Relaxed crystal structures

Nd4N2Se3 (C2/c), relaxed in r2SCAN:
{"group": "C2/c", "cell": {"a": 13.139, "b": 10.214, "c": 6.478, "beta": 90.15}, "sites": [["Nd", "8f", 0.1264, 0.1837, 0.4705], ["Nd", "8f", 0.1649, 0.4205, 0.9279], ["N", "8f", 0.2057, 0.3763, 0.5849], ["Se", "4e", 0, 0.4039, 0.25], ["Se", "8f", 0.1154, 0.1315, 0.9645]]}

Th4N4Se3 (Amm2), relaxed in r2SCAN:
{"group": "Amm2", "cell": {"a": 8.506, "b": 4.069, "c": 13.288}, "sites": [["Th", "2a", 0, 0, 0.842], ["Th", "2b", 0.5, 0, 0.8278], ["Th", "4c", 0.2391, 0, 0.1673], ["N", "2a", 0, 0, 0.258], ["N", "2b", 0.5, 0, 0.235], ["N", "4c", 0.245, 0, 0.7576], ["Se", "2a", 0, 0, 0.533], ["Se", "4c", 0.3537, 0, 0.4915]]}

NaZrNSe (Pmmn), relaxed in r2SCAN:
{"group": "Pmmn", "origin": 1, "cell": {"a": 4.25, "b": 3.671, "c": 9.622}, "sites": [["Na", "2a", 0, 0, 0.6184], ["Zr", "2b", 0, 0.5, 0.0856], ["N", "2a", 0, 0, 0.9656], ["Se", "2a", 0, 0, 0.3074]]}

NaTiNSe (Pmmn), relaxed in r2SCAN:
{"group": "Pmmn", "origin": 1, "cell": {"a": 4.094, "b": 3.487, "c": 9.112}, "sites": [["Na", "2a", 0, 0, 0.6277], ["Ti", "2b", 0, 0.5, 0.0726], ["N", "2a", 0, 0, 0.9584], ["Se", "2a", 0, 0, 0.2935]]}

BaZr2N2Se2 (Immm), relaxed in r2SCAN:
{"group": "Immm", "cell": {"a": 4.145, "b": 3.712, "c": 19.418}, "sites": [["Ba", "2a", 0, 0, 0], ["Zr", "4j", 0, 0.5, 0.2939], ["N", "4i", 0, 0, 0.2358], ["Se", "4i", 0, 0, 0.4036]]}

BaTi2N2Se2 (Immm), relaxed in r2SCAN:
{"group": "Immm", "cell": {"a": 3.989, "b": 3.522, "c": 18.468}, "sites": [["Ba", "2a", 0, 0, 0], ["Ti", "4j", 0, 0.5, 0.2875], ["N", "4i", 0, 0, 0.2319], ["Se", "4i", 0, 0, 0.396]]}

BaTi2N2Se2 (Immm), relaxed in HSE06:
{"group": "Immm", "cell": {"a": 3.969, "b": 3.506, "c": 18.412}, "sites": [["Ba", "2a", 0, 0, 0], ["Ti", "4j", 0, 0.5, 0.2876], ["N", "4i", 0, 0, 0.2322], ["Se", "4i", 0, 0, 0.396]]}

ThAsNSe2 (P21/m), relaxed in r2SCAN:
{"group": "P2_1/m", "cell": {"a": 4.128, "b": 3.943, "c": 14.48, "beta": 86.19}, "sites": [["Th", "2e", 0.2313, 0.25, 0.0819], ["N", "2e", 0.7497, 0.25, 0.0024], ["As", "2e", 0.3466, 0.25, 0.6407], ["Se", "2e", 0.2968, 0.25, 0.805], ["Se", "2e", 0.2793, 0.25, 0.3905]]}

ThZrN2Se (P3m1), relaxed in r2SCAN:
{"group": "P3m1", "cell": {"a": 3.874, "c": 6.879}, "sites": [["Th", "1b", "1/3", "2/3", 0.316], ["Zr", "1c", "2/3", "1/3", 0.714], ["N", "1c", "2/3", "1/3", 0.4079], ["N", "1b", "1/3", "2/3", 0.6602], ["Se", "1a", 0, 0, 0.0043]]}

InThNSe2 (P21/m), relaxed in r2SCAN:
{"group": "P2_1/m", "cell": {"a": 4.137, "b": 4.126, "c": 13.512, "beta": 90.78}, "sites": [["Th", "2e", 0.2557, 0.25, 0.0847], ["N", "2e", 0.7506, 0.25, 0], ["In", "2e", 0.353, 0.25, 0.611], ["Se", "2e", 0.2397, 0.25, 0.7937], ["Se", "2e", 0.2263, 0.25, 0.4163]]}
